Relaxed surfaces of CrN (Fm-3m)

Miller indices refer to the conventional cell with roughly a = 4.1 Å. A slab's termination, or an adsorbate's site, needn't be the most stable one. Unless it was free, the lattice is the bulk crystal's, which may come from another functional.

A (100) slab (12 Cr and 12 N atoms), relaxed in r2SCAN with the first 8 atoms held:
24
Lattice="2.9784 0 0 0 5.7617 0 0 0 24.6251" pbc="T T F"
Cr 1.489 1.36 11.278
N 0 2.809 11.278
Cr 1.489 4.241 11.278
N 0 5.69 11.278
Cr 0 0.081 13.347
N 1.489 1.512 13.347
Cr 0 2.962 13.347
N 1.489 4.393 13.347
N 0 2.832 7.148
N 0 5.713 7.148
Cr 1.489 1.378 7.2
Cr 1.489 4.259 7.2
Cr 0 0.079 9.191
N 1.489 1.535 9.18
Cr 0 2.96 9.191
N 1.489 4.416 9.18
Cr 1.489 1.362 15.434
N 0 2.786 15.445
Cr 1.489 4.242 15.434
N 0 5.667 15.445
Cr 0 0.063 17.425
Cr 0 2.943 17.425
N 1.489 1.489 17.477
N 1.489 4.37 17.477

A (311) slab (36 Cr and 36 N atoms), relaxed in r2SCAN with the first 28 atoms held:
72
Lattice="6.486 0 0 -1.3677 8.6887 0 0 0 25.6831" pbc="T T F"
N 4.283 2.206 10.92
N 0.356 6.55 10.92
N 6.373 0.053 10.983
N 2.446 4.398 10.983
Cr 2.311 2.406 11.546
Cr 4.87 6.75 11.546
Cr 4.418 0.256 11.617
Cr 0.491 4.601 11.617
N 2.446 0.456 12.243
N 0.356 2.609 12.18
N 5.005 4.801 12.243
N 2.915 6.953 12.18
Cr 4.87 2.809 12.806
Cr 0.943 7.153 12.806
Cr 0.491 0.659 12.877
Cr 3.05 5.003 12.877
N 2.915 3.011 13.44
N -1.012 7.356 13.44
N 5.005 0.859 13.503
N 1.078 5.203 13.503
Cr 3.05 1.062 14.137
Cr 0.943 3.211 14.066
Cr 5.609 5.406 14.137
Cr 3.503 7.556 14.066
N 5.474 3.414 14.7
N 1.547 7.759 14.7
N 1.078 1.262 14.763
N 3.638 5.606 14.763
N 2.82 0.811 7.27
N 5.379 5.156 7.27
Cr 5.654 3.481 7.923
Cr 1.727 7.825 7.923
Cr 1.145 1.146 7.956
Cr 3.704 5.491 7.956
N 5.651 1.404 8.38
N 1.725 5.749 8.38
N 3.819 3.585 8.558
N -0.108 7.93 8.558
Cr 3.701 1.611 8.925
Cr -0.226 5.955 8.925
Cr 1.853 3.815 9.105
Cr 4.412 8.159 9.105
N 1.714 1.807 9.647
N 4.273 6.151 9.647
N -0.127 3.978 9.676
N 2.432 8.322 9.676
Cr -0.268 1.989 10.26
Cr 2.291 6.333 10.26
Cr 4.4 4.178 10.391
Cr 0.473 8.523 10.391
Cr 3.52 3.634 15.292
Cr -0.406 7.978 15.292
Cr 5.629 1.479 15.423
Cr 1.702 5.823 15.423
N 3.648 1.661 16.036
N 1.562 3.834 16.008
N -0.279 6.005 16.036
N 4.121 8.178 16.008
Cr -0.418 3.997 16.578
Cr 2.141 8.341 16.578
Cr 1.66 1.857 16.759
Cr 4.219 6.201 16.759
N 4.102 4.227 17.125
N 0.175 8.571 17.125
N -0.29 2.063 17.303
N 2.269 6.407 17.303
Cr 4.216 2.321 17.727
Cr 0.289 6.666 17.727
Cr 2.267 4.331 17.76
Cr 4.826 8.675 17.76
N 2.541 2.656 18.413
N 5.1 7.001 18.413

A (210) slab (24 Cr and 24 N atoms), relaxed in r2SCAN with the first 16 atoms held:
48
Lattice="5.0985 0 0 -1.6186 7.5214 0 0 0 24.5686" pbc="T T F"
N 2.489 0.925 10.85
Cr 3.359 2.798 10.844
N -0.87 4.686 10.85
Cr 0 6.559 10.844
Cr 4.168 0.264 11.873
N -0.061 2.138 11.867
Cr 0.809 4.025 11.873
N 1.679 5.898 11.867
Cr 1.619 1.244 12.695
N 2.489 3.132 12.701
Cr 3.359 5.005 12.695
N -0.87 6.892 12.701
N 3.298 0.584 13.719
Cr 4.168 2.471 13.725
N -0.061 4.344 13.719
Cr 0.809 6.232 13.725
N 4.359 0.219 7.2
N 1 3.98 7.2
Cr 0.128 2.112 7.276
Cr 1.868 5.873 7.276
N 1.674 1.522 8.229
Cr 2.493 3.395 8.246
N 3.414 5.282 8.229
Cr -0.866 7.155 8.246
Cr 3.344 0.6 8.906
N 4.244 2.469 8.929
Cr -0.015 4.361 8.906
N 0.886 6.229 8.929
Cr 0.806 1.814 10.036
N 1.693 3.679 10.006
Cr 2.546 5.575 10.036
N 3.433 7.439 10.006
Cr 1.622 3.455 14.533
Cr 3.362 7.216 14.533
N 0.735 1.59 14.563
N 2.475 5.351 14.563
N 3.282 2.8 15.64
N -0.077 6.561 15.64
Cr 2.443 0.908 15.663
Cr -0.916 4.669 15.663
Cr -0.065 1.874 16.323
N 0.754 3.747 16.339
Cr 1.675 5.635 16.323
N 2.494 7.508 16.339
Cr 2.3 3.157 17.292
Cr -1.059 6.918 17.292
N 1.428 1.289 17.369
N 3.168 5.05 17.369

A (211) slab (32 Cr and 32 N atoms, net moment 1.4 μB), relaxed in r2SCAN with the first 22 atoms held:
64
Lattice="5.9568 0 0 0 7.0937 0 0 0 27.7241" pbc="T T F"
N 1.489 1.376 12.093
N 4.468 1.376 12.093
Cr 1.489 4.799 12.182
Cr 4.468 4.799 12.182
Cr 0 0.213 12.928
Cr 2.978 0.213 12.928
N 0 3.637 13.016
N 2.978 3.637 13.016
N 1.489 6.13 13.773
N 4.468 6.13 13.773
Cr 1.489 2.459 13.862
Cr 4.468 2.459 13.862
Cr 0 4.967 14.608
Cr 2.978 4.967 14.608
N 0 1.297 14.697
N 2.978 1.297 14.697
Cr 1.489 0.119 15.543
Cr 4.468 0.119 15.543
N 1.489 3.79 15.454
N 4.468 3.79 15.454
Cr 0 2.627 16.289
Cr 2.978 2.627 16.289
N 1.489 6.423 7.031
Cr 1.489 4.614 7.393
N 0.082 3.518 8.011
N 2.897 3.518 8.011
Cr 0.06 7.018 8.063
Cr 2.918 7.018 8.063
Cr 4.468 2.557 8.694
Cr 1.489 2.436 8.835
N 4.468 6.072 8.779
N 2.982 1.19 9.629
N 5.954 1.19 9.629
Cr 0.001 4.846 9.596
Cr 2.977 4.846 9.596
N 4.468 3.692 10.345
N 1.489 3.692 10.406
Cr 4.468 0.025 10.488
Cr 1.489 0.103 10.523
Cr 2.989 2.518 11.254
Cr 5.947 2.518 11.254
N 0.013 5.968 11.332
N 2.965 5.968 11.332
N 2.988 6.062 16.352
N 5.948 6.062 16.352
N 1.489 1.451 17.131
N 4.468 1.454 17.108
Cr 1.489 4.903 17.228
Cr 4.468 4.917 17.212
Cr 0.056 0.311 17.986
Cr 2.922 0.311 17.986
N 0.008 3.762 18.039
N 2.971 3.762 18.039
N 1.489 6.17 18.738
Cr 4.468 2.667 18.916
N 4.468 6.266 18.851
Cr 1.489 2.477 19.047
N 3.063 1.404 19.653
N 5.873 1.404 19.653
Cr 0.061 4.908 19.664
Cr 2.917 4.908 19.664
Cr 4.468 0.438 20.188
N 4.468 4.053 20.221
N 1.489 3.939 20.254
